Relaxed point defects in CaBi2Te4 (R-3m)

Each is one defect in a periodic cell, named by the atoms that it adds and removes. Nearby atoms may have rearranged, and its site needn't be the most stable one. Unless it was free, the lattice is the bulk crystal's, which may come from another functional.

Pb in place of one Bi atom (Bi13Ca7PbTe28, charge +1), loosely relaxed in r2SCAN+rVV10:
49
Lattice="-11.0563 -3.83 0 -8.845 7.66 0 -2.2113 -1.2767 -14.2319" pbc="T T T"
Ca -15.517 -1.261 -14.182
Ca -6.678 -1.313 -14.226
Ca -11.048 6.296 -14.214
Te -10.909 3.738 -12.454
Te -8.862 0.044 -12.408
Te -17.709 0.158 -12.429
Te -15.454 3.791 -12.413
Te -11.127 -3.778 -12.344
Te -13.293 -0.014 -12.333
Te -4.719 -0.132 -11.918
Bi -8.802 -2.546 -10.498
Bi -15.449 1.316 -10.268
Bi -6.895 1.78 -10.326
Pb -12.896 4.635 -10.284
Bi -13.326 -2.558 -10.189
Bi -11.086 1.162 -10.247
Bi -8.86 5.261 -10.233
Te -6.2 -1.024 -9.388
Te -10.946 -1.337 -8.626
Te -15.575 -1.207 -8.577
Te -17.627 2.674 -8.629
Te -9.017 2.722 -8.505
Te -11 6.433 -8.523
Te -13.242 2.286 -8.445
Te -8.825 -0.027 -5.662
Te -11.053 -3.856 -5.615
Te -13.277 -0.09 -5.609
Te -4.454 -0.06 -5.637
Te -11.108 3.799 -5.564
Te -6.664 3.836 -5.631
Te -15.498 3.86 -5.626
Bi -15.46 1.26 -3.951
Bi -6.645 1.276 -3.964
Bi -13.265 -2.604 -3.928
Bi -8.862 -2.554 -3.93
Bi -11.058 1.25 -3.928
Bi -13.298 5.106 -3.888
Bi -8.841 5.104 -3.919
Te -6.67 -1.24 -1.886
Te -13.266 2.509 -1.87
Te -8.85 2.537 -1.91
Te -4.374 2.523 -1.867
Te -17.676 2.555 -1.897
Te -11.131 -1.341 -1.774
Te -11.064 6.377 -1.824
Ca -6.57 3.81 -0.098
Ca -15.486 3.908 -0.055
Ca -8.888 0.032 -0.012
Ca -11.031 3.802 -0.012

Pb in place of one Bi atom (Bi31Ca16PbTe64, charge -1), relaxed in r2SCAN+rVV10:
112
Lattice="8.845 -5.1067 -14.2319 0 10.2133 -14.2319 8.845 5.1067 14.2319" pbc="T T T"
Te 8.844 5.109 -22.837
Te 8.848 2.553 -19.843
Te 6.639 6.379 -19.843
Te 11.057 6.38 -19.843
Bi 8.844 -0.002 -18.16
Bi 4.424 7.651 -18.16
Bi 13.262 7.653 -18.159
Bi 6.635 3.825 -18.147
Bi 11.054 3.824 -18.149
Bi 8.844 7.652 -18.148
Te 8.853 -2.554 -16.093
Te 6.647 1.27 -16.098
Te 11.061 1.268 -16.099
Te 4.428 5.11 -16.097
Te 8.853 5.106 -16.079
Te 13.278 5.113 -16.097
Te 2.22 8.934 -16.092
Te 6.633 8.934 -16.099
Te 11.069 8.935 -16.097
Te 15.486 8.935 -16.092
Ca 6.631 -1.273 -14.224
Ca 8.849 2.562 -14.207
Ca 2.214 6.377 -14.223
Ca 6.641 6.38 -14.205
Ca 11.05 6.381 -14.205
Te 8.842 -0.002 -12.362
Te 6.59 3.807 -12.39
Te 11.092 3.81 -12.385
Te 4.413 7.665 -12.36
Te 8.839 7.707 -12.386
Te 13.268 7.666 -12.361
Bi 8.848 -2.543 -10.287
Bi 6.67 1.302 -10.272
Bi 11.025 1.306 -10.271
Bi 4.463 5.13 -10.272
Pb 8.846 5.113 -10.298
Bi 13.238 5.132 -10.273
Bi 2.218 8.942 -10.288
Bi 6.638 8.905 -10.273
Bi 11.058 8.902 -10.271
Bi 15.48 8.94 -10.288
Te 6.629 -1.282 -8.606
Te 11.059 -1.28 -8.607
Te 8.842 2.478 -8.557
Te 4.431 2.56 -8.604
Te 13.258 2.561 -8.607
Te 2.205 6.387 -8.607
Te 6.564 6.425 -8.56
Te 11.125 6.424 -8.559
Te 15.486 6.386 -8.606
Te 4.416 10.226 -8.608
Te 8.843 10.206 -8.606
Te 13.27 10.221 -8.609
Te 4.426 -0.004 -5.619
Te 8.849 -0.023 -5.614
Te 13.271 -0.003 -5.621
Te 2.214 3.828 -5.62
Te 6.637 3.828 -5.627
Te 11.06 3.829 -5.627
Te 15.485 3.829 -5.62
Te 4.411 7.666 -5.616
Te 8.849 7.658 -5.627
Te 13.29 7.667 -5.614
Te 6.635 11.49 -5.621
Te 11.06 11.489 -5.62
Bi 2.213 1.272 -3.93
Bi 6.637 1.267 -3.935
Bi 11.051 1.268 -3.935
Bi 15.474 1.273 -3.93
Bi 4.422 5.106 -3.935
Bi 8.843 5.101 -3.946
Bi 13.269 5.105 -3.936
Bi 6.628 8.93 -3.935
Bi 11.06 8.929 -3.936
Bi 8.844 12.758 -3.93
Te 4.431 2.552 -1.866
Te 8.851 2.56 -1.875
Te 13.275 2.553 -1.866
Te 6.649 6.378 -1.876
Te 11.057 6.375 -1.877
Te 8.854 10.21 -1.867
Ca 0.002 0.001 0.005
Ca 4.43 0.003 0.009
Ca 8.844 0.01 0.002
Ca 13.263 0.004 0.008
Ca 2.218 3.834 0.008
Ca 6.637 3.834 0.01
Ca 11.054 3.831 0.01
Ca 4.433 7.657 0.001
Ca 8.847 7.658 0.009
Ca 13.261 7.654 0
Ca 6.636 11.485 0.008
Te 2.206 1.28 1.864
Te 6.629 1.291 1.862
Te 11.048 1.289 1.86
Te 15.475 1.279 1.864
Te 4.427 5.108 1.861
Te 8.841 5.111 1.873
Te 13.253 5.104 1.859
Te 6.639 8.934 1.861
Te 11.045 8.931 1.86
Te 8.842 12.77 1.864
Bi 8.848 2.545 3.926
Bi 4.426 2.563 3.93
Bi 13.269 2.559 3.93
Bi 6.625 6.399 3.926
Bi 11.075 6.397 3.926
Bi 8.851 10.219 3.93
Te 6.632 3.833 5.617
Te 11.056 3.831 5.617
Te 8.846 7.663 5.616
Te 8.848 5.105 8.614

Pb in place of one Bi atom (Bi31Ca16PbTe64, atomic moments summing to 0.6 μB), relaxed in r2SCAN+rVV10:
112
Lattice="8.845 -5.1067 -14.2319 0 10.2133 -14.2319 8.845 5.1067 14.2319" pbc="T T T"
Te 8.825 5.108 -22.82
Te 8.841 2.545 -19.856
Te 6.63 6.374 -19.853
Te 11.052 6.374 -19.856
Bi 8.835 -0.006 -18.158
Bi 6.627 3.823 -18.159
Bi 11.046 3.824 -18.165
Bi 4.415 7.651 -18.161
Bi 8.837 7.651 -18.159
Bi 13.258 7.651 -18.158
Te 8.848 -2.553 -16.092
Te 6.64 1.274 -16.095
Te 11.052 1.273 -16.097
Te 4.429 5.108 -16.095
Te 8.848 5.1 -16.094
Te 13.267 5.109 -16.096
Te 2.216 8.932 -16.094
Te 6.632 8.928 -16.098
Te 11.061 8.927 -16.096
Te 15.479 8.934 -16.095
Ca 11.047 -1.277 -14.215
Ca 13.255 2.548 -14.222
Ca 8.832 2.556 -14.2
Ca 6.628 6.374 -14.2
Ca 11.035 6.371 -14.2
Ca 15.464 6.375 -14.217
Ca 4.414 10.211 -14.217
Ca 13.25 10.21 -14.217
Ca 17.678 10.208 -14.22
Te 6.578 3.809 -12.369
Te 11.055 3.804 -12.362
Te 8.819 7.69 -12.372
Te 8.816 -0.01 -12.347
Te 4.391 7.655 -12.349
Te 13.241 7.654 -12.348
Bi 8.828 -2.552 -10.281
Bi 6.64 1.289 -10.263
Bi 11.015 1.287 -10.256
Bi 4.425 5.117 -10.263
Pb 8.827 5.107 -10.253
Bi 13.229 5.121 -10.257
Bi 2.196 8.935 -10.279
Bi 6.616 8.912 -10.264
Bi 11.042 8.907 -10.262
Bi 15.461 8.934 -10.282
Te 6.61 -1.281 -8.594
Te 11.041 -1.286 -8.589
Te 4.408 2.556 -8.586
Te 13.241 2.557 -8.584
Te 2.183 6.384 -8.589
Te 15.471 6.385 -8.591
Te 4.397 10.221 -8.589
Te 8.825 10.206 -8.587
Te 13.252 10.221 -8.596
Te 8.822 2.477 -8.539
Te 6.542 6.425 -8.542
Te 11.1 6.422 -8.54
Te 4.416 -0.01 -5.624
Te 8.84 -0.016 -5.62
Te 13.261 -0.01 -5.622
Te 2.204 3.82 -5.624
Te 6.626 3.818 -5.623
Te 11.05 3.819 -5.622
Te 15.472 3.821 -5.623
Te 4.415 7.652 -5.625
Te 8.84 7.652 -5.624
Te 13.267 7.654 -5.621
Te 6.629 11.482 -5.624
Te 11.051 11.482 -5.623
Bi 2.202 1.269 -3.931
Bi 6.624 1.264 -3.93
Bi 11.045 1.265 -3.928
Bi 15.468 1.271 -3.929
Bi 4.41 5.099 -3.931
Bi 8.834 5.099 -3.931
Bi 13.259 5.102 -3.928
Bi 6.624 8.931 -3.93
Bi 11.05 8.931 -3.93
Bi 8.836 12.76 -3.93
Te 4.423 2.551 -1.866
Te 8.844 2.557 -1.87
Te 13.269 2.551 -1.864
Te 6.637 6.379 -1.869
Te 11.053 6.38 -1.869
Te 8.847 10.211 -1.866
Ca 8.83 0.002 0.009
Ca 6.618 3.827 0.013
Ca 11.041 3.827 0.011
Ca 15.462 3.829 0.016
Ca 8.829 7.655 0.013
Ca 13.251 7.654 0.013
Ca 11.045 11.48 0.016
Te 2.182 1.268 1.879
Te 6.605 1.276 1.877
Te 11.025 1.274 1.876
Te 15.452 1.269 1.878
Te 4.396 5.1 1.88
Te 8.815 5.1 1.887
Te 13.233 5.098 1.877
Te 6.604 8.928 1.878
Te 11.022 8.924 1.878
Te 8.817 12.76 1.878
Bi 8.829 2.544 3.939
Bi 4.409 2.555 3.942
Bi 13.248 2.554 3.938
Bi 6.61 6.387 3.942
Bi 11.047 6.385 3.94
Bi 8.828 10.209 3.941
Te 6.616 3.83 5.634
Te 11.037 3.828 5.634
Te 8.826 7.659 5.634
Te 8.838 5.098 8.61

One interstitial H atom (Bi14Ca7HTe28, charge +1), loosely relaxed in r2SCAN+rVV10:
50
Lattice="-11.0563 -3.83 0 -8.845 7.66 0 -2.2113 -1.2767 -14.2319" pbc="T T T"
Te -11.038 -3.825 -12.398
Te -17.674 0.009 -12.386
Te -13.256 0.017 -12.379
Te -8.835 0.009 -12.394
Te -4.39 0.011 -12.373
Te -15.457 3.845 -12.37
Te -11.041 3.849 -12.375
Bi -13.401 5.044 -10.409
Bi -13.237 -2.484 -10.34
Bi -8.886 -2.528 -10.319
Bi -15.481 1.25 -10.3
Bi -11.04 1.32 -10.335
Bi -6.624 1.272 -10.338
Bi -8.776 5.105 -10.333
Te -6.637 -1.265 -8.652
Te -15.451 -1.264 -8.629
Te -11.033 -1.226 -8.625
Te -17.662 2.588 -8.619
Te -13.263 2.577 -8.649
Te -8.807 2.577 -8.637
Te -10.986 6.441 -8.633
H -12.168 -4.472 -7.182
Te -4.427 -0.03 -5.662
Te -11.064 3.789 -5.666
Te -6.64 3.819 -5.659
Te -11.095 -3.873 -5.645
Te -13.286 -0.02 -5.643
Te -8.832 -0.022 -5.639
Te -15.457 3.82 -5.631
Bi -11.054 1.244 -3.955
Bi -6.614 1.301 -3.987
Bi -8.856 5.044 -3.951
Bi -13.214 5.088 -3.965
Bi -13.31 -2.547 -3.947
Bi -8.713 -2.497 -3.892
Bi -15.472 1.281 -3.95
Te -11.052 -1.291 -1.912
Te -6.63 -1.285 -1.913
Te -17.701 2.543 -1.912
Te -13.259 2.548 -1.893
Te -8.834 2.538 -1.907
Te -4.42 2.545 -1.9
Te -11.054 6.379 -1.89
Ca -11.047 -3.829 -0.03
Ca -13.249 -0.002 -0.03
Ca -8.848 -0.004 -0.027
Ca -4.391 0.025 -0.011
Ca -15.493 3.806 -0.048
Ca -11.031 3.835 -0.031
Ca -6.634 3.834 -0.025

One interstitial H atom (Bi14Ca7HTe28, charge -1), loosely relaxed in r2SCAN+rVV10:
50
Lattice="-11.0563 -3.83 0 -8.845 7.66 0 -2.2113 -1.2767 -14.2319" pbc="T T T"
Ca -15.482 -1.332 -14.225
Ca -6.593 -1.302 -14.202
Ca -17.648 2.592 -14.213
Ca -13.267 2.594 -14.196
Ca -8.876 2.577 -14.228
Ca -11.081 6.369 -14.195
Te -11.058 -3.797 -12.436
Te -17.674 0.016 -12.446
Te -13.252 0.012 -12.448
Te -8.828 -0.012 -12.444
Te -4.428 -0.013 -12.35
Te -11.045 3.855 -12.359
Te -15.454 3.845 -12.344
Bi -13.268 -2.516 -10.394
Bi -8.858 -2.532 -10.37
Bi -15.455 1.285 -10.398
Bi -11.033 1.289 -10.404
Bi -6.646 1.308 -10.401
Bi -8.811 5.133 -10.41
Bi -13.271 5.131 -9.347
Te -15.488 -1.288 -8.692
Te -11.061 -1.24 -8.699
Te -17.611 2.576 -8.689
Te -8.848 2.636 -8.697
Te -6.968 -1.036 -8.557
Te -13.22 2.203 -8.574
Te -10.718 6.583 -8.583
H -13.287 5.119 -7.506
Te -11.036 -3.83 -5.589
Te -13.303 -0.067 -5.576
Te -8.915 -0.006 -5.588
Te -4.447 -0.039 -5.616
Te -15.491 3.8 -5.62
Te -11.068 3.795 -5.616
Te -6.652 3.804 -5.628
Bi -13.283 -2.581 -3.908
Bi -8.84 -2.562 -3.905
Bi -15.494 1.262 -3.902
Bi -11.085 1.264 -3.894
Bi -6.649 1.263 -3.931
Bi -13.273 5.076 -3.922
Bi -8.835 5.102 -3.922
Te -11.059 -1.3 -1.87
Te -6.617 -1.271 -1.873
Te -13.279 2.539 -1.853
Te -4.44 2.527 -1.878
Te -17.684 2.564 -1.863
Te -8.865 2.558 -1.878
Te -11.049 6.367 -1.866
Ca -8.838 0.006 -0.043

One interstitial H atom (Bi14Ca7HTe28, atomic moments summing to 0.7 μB), loosely relaxed in r2SCAN+rVV10:
50
Lattice="-11.0563 -3.83 0 -8.845 7.66 0 -2.2113 -1.2767 -14.2319" pbc="T T T"
Te -11.027 -3.813 -12.374
Te -17.674 0.02 -12.369
Te -8.818 0.024 -12.371
Te -4.389 0.028 -12.374
Te -13.244 0.113 -12.45
Te -15.451 3.881 -12.375
Te -11.028 3.865 -12.369
Bi -13.238 -2.418 -10.36
Bi -8.834 -2.526 -10.32
Bi -15.449 1.31 -10.342
Bi -11.031 1.303 -10.332
Bi -6.586 1.293 -10.325
Bi -13.258 5.123 -10.312
Bi -8.796 5.109 -10.304
Te -15.43 -1.217 -8.643
Te -11.022 -1.222 -8.631
Te -6.6 -1.234 -8.623
Te -17.64 2.593 -8.626
Te -13.232 2.587 -8.633
Te -8.8 2.572 -8.629
Te -11.013 6.407 -8.557
H -11.034 5.038 -7.301
Te -11.054 -3.854 -5.624
Te -13.263 -0.022 -5.622
Te -8.847 -0.038 -5.608
Te -4.424 -0.018 -5.629
Te -11.055 3.719 -5.574
Te -15.481 3.814 -5.622
Te -6.628 3.808 -5.624
Bi -13.259 -2.563 -3.943
Bi -8.826 -2.569 -3.922
Bi -11.041 1.179 -3.874
Bi -15.454 1.269 -3.931
Bi -6.627 1.275 -3.927
Bi -13.267 5.104 -3.93
Bi -8.816 5.096 -3.931
Te -6.61 -1.28 -1.878
Te -17.677 2.538 -1.877
Te -8.827 2.545 -1.878
Te -13.257 2.552 -1.873
Te -4.407 2.561 -1.879
Te -11.041 6.402 -1.897
Te -11.035 -1.308 -1.846
Ca -13.24 0.016 -0.005
Ca -8.827 0.011 0.001
Ca -4.393 0.027 -0.01
Ca -19.877 3.83 0
Ca -15.46 3.84 -0.004
Ca -6.62 3.835 -0.008
Ca -11.036 3.89 -0.039
